Relaxed point defects in YThCo10 (Cmmm)

Each is one defect in a periodic cell, named by the atoms that it adds and removes. Nearby atoms may have rearranged, and its site needn't be the most stable one. Unless it was free, the lattice is the bulk crystal's, which may come from another functional.

Cu in place of one Y atom (Co40CuTh4Y3, net moment 61.4 μB), relaxed in r2SCAN:
48
Lattice="-5.0942 0 7.8015 -5.0942 0 -7.8015 5.0942 -8.5095 0" pbc="T T T"
Cu 0.003 -8.506 -7.162
Co -1.238 -6.42 -5.867
Co -3.845 -2.073 -5.877
Th -0.001 -8.505 -3.9
Co -2.545 -6.914 -3.912
Co 0.04 -5.776 -3.869
Th -2.534 -4.234 -3.924
Co -5.061 -2.722 -3.87
Co -2.548 -1.557 -3.911
Co -2.542 -8.506 -1.988
Co 2.546 -8.507 -1.973
Co -3.83 -6.392 -1.966
Co -1.257 -2.102 -1.959
Co -1.281 -6.37 -1.912
Co 1.296 -6.382 -1.901
Co -5.088 -4.264 -1.922
Co 0.006 -4.241 -1.922
Co -6.377 -2.132 -1.912
Co -3.8 -2.124 -1.901
Y 0.003 -8.507 0.018
Co -2.696 -7.157 -0.028
Co 2.707 -7.157 -0.014
Co -5.091 -5.83 -0.02
Co 0.002 -5.699 0
Y -2.543 -4.252 -0.012
Co -5.093 -2.804 -0.001
Co 0.003 -2.674 -0.02
Co -7.789 -1.348 -0.028
Co -2.387 -1.346 -0.014
Co -2.579 -8.507 1.945
Co -3.843 -6.43 1.924
Co -1.293 -6.379 1.887
Co 1.3 -6.37 1.891
Co -5.085 -4.27 1.896
Co 0.009 -4.233 1.896
Co -6.389 -2.124 1.888
Co -3.794 -2.136 1.892
Co -1.238 -2.082 1.934
Co 2.582 -8.507 1.959
Co -0.003 -5.793 3.843
Co -5.101 -2.716 3.842
Th -0.008 -8.508 3.937
Co -2.544 -6.948 3.89
Th -2.53 -4.27 3.877
Co -2.548 -1.589 3.89
Co -1.255 -6.401 5.842
Co -3.831 -2.114 5.836
Y -2.543 -4.252 7.79

Cu in place of one Th atom (Co40CuTh3Y4, net moment 63.2 μB), relaxed in r2SCAN:
48
Lattice="-5.0942 0 7.8015 -5.0942 0 -7.8015 5.0942 -8.5095 0" pbc="T T T"
Y 0.003 -8.506 -7.734
Co -1.237 -6.384 -5.912
Co -3.846 -2.119 -5.912
Co -2.276 -7.195 -3.927
Co 0.005 -6.03 -3.931
Th -2.542 -4.253 -3.92
Co -5.089 -2.476 -3.931
Co -2.802 -1.311 -3.927
Cu 0.007 -8.507 -3.111
Co -3.779 -6.372 -1.97
Co 0.006 -4.255 -1.995
Co -5.089 -4.249 -1.995
Co -1.305 -2.131 -1.969
Co -2.487 -8.506 -1.911
Co 2.497 -8.507 -1.91
Co -1.219 -6.414 -1.929
Co 1.229 -6.414 -1.929
Co -6.313 -2.089 -1.929
Co -3.865 -2.089 -1.929
Co -5.087 -5.67 -0.068
Co 0.007 -2.833 -0.068
Y 0.002 -8.507 -0.012
Co -2.541 -7.007 -0.015
Co 2.547 -7.008 -0.014
Co 0.007 -5.651 0.03
Y -2.539 -4.252 -0.03
Co -5.088 -2.852 0.031
Co -7.635 -1.497 -0.015
Co -2.547 -1.496 -0.014
Co -2.557 -8.507 1.878
Co 2.567 -8.507 1.878
Co -3.846 -6.385 1.89
Co -1.293 -6.382 1.949
Co -6.387 -2.122 1.949
Co -1.237 -2.119 1.89
Co 1.302 -6.381 1.95
Co -5.089 -4.253 1.96
Co 0.005 -4.251 1.959
Co -3.792 -2.123 1.95
Th 0.007 -8.506 3.944
Co -2.803 -7.192 3.875
Co 0 -5.808 3.887
Th -2.543 -4.251 3.882
Co -5.093 -2.694 3.886
Co -2.276 -1.309 3.875
Co -1.306 -6.373 5.832
Co -3.779 -2.132 5.831
Y -2.539 -4.252 7.772

Cu in place of one Co atom (Co39CuTh4Y4, net moment 58.1 μB), relaxed in r2SCAN:
48
Lattice="-5.0942 0 7.8015 -5.0942 0 -7.8015 5.0942 -8.5095 0" pbc="T T T"
Co -1.275 -6.34 -5.872
Co -3.858 -2.082 -5.879
Th -0.015 -8.364 -3.87
Co -2.636 -6.925 -3.907
Co -0.231 -5.52 -3.89
Th -2.6 -4.125 -3.91
Co -5.192 -2.662 -3.908
Co -2.755 -1.318 -3.895
Co -3.821 -6.382 -1.912
Co 1.274 -6.382 -1.942
Co -1.31 -6.341 -1.924
Co -5.099 -4.244 -1.945
Co -0.021 -4.246 -1.899
Co -6.368 -2.127 -1.918
Co -3.844 -2.1 -1.925
Co -1.274 -2.127 -1.944
Co -7.637 -0.011 -1.945
Co -2.526 -0.009 -1.899
Y -5.057 -8.49 -0.001
Co -2.486 -7.114 -0.015
Co 2.583 -7.027 0.006
Co -0.036 -5.737 0.006
Co -5.156 -5.65 -0.015
Y -2.584 -4.274 -0.001
Y 2.5 -4.248 -0.009
Co -5.104 -2.801 -0.005
Co -0.021 -2.773 0.004
Co -7.632 -1.454 -0.005
Co -2.526 -1.481 0.004
Y -5.047 -0.007 -0.009
Co 2.565 -8.496 1.918
Co -1.272 -6.424 1.929
Co 1.274 -6.382 1.905
Co -0.018 -4.268 1.918
Co -5.128 -4.218 1.906
Co -3.783 -2.173 1.923
Co -6.368 -2.127 1.946
Co -1.274 -2.127 1.915
Co -7.608 -0.036 1.906
Cu -3.821 -6.382 1.971
Co -2.316 -7.244 3.911
Co 0.089 -5.839 3.895
Th -2.532 -4.4 3.932
Co -4.886 -2.937 3.906
Co -2.45 -1.593 3.894
Th -5.041 -0.13 3.891
Co -1.237 -6.423 5.878
Co -3.797 -2.154 5.877
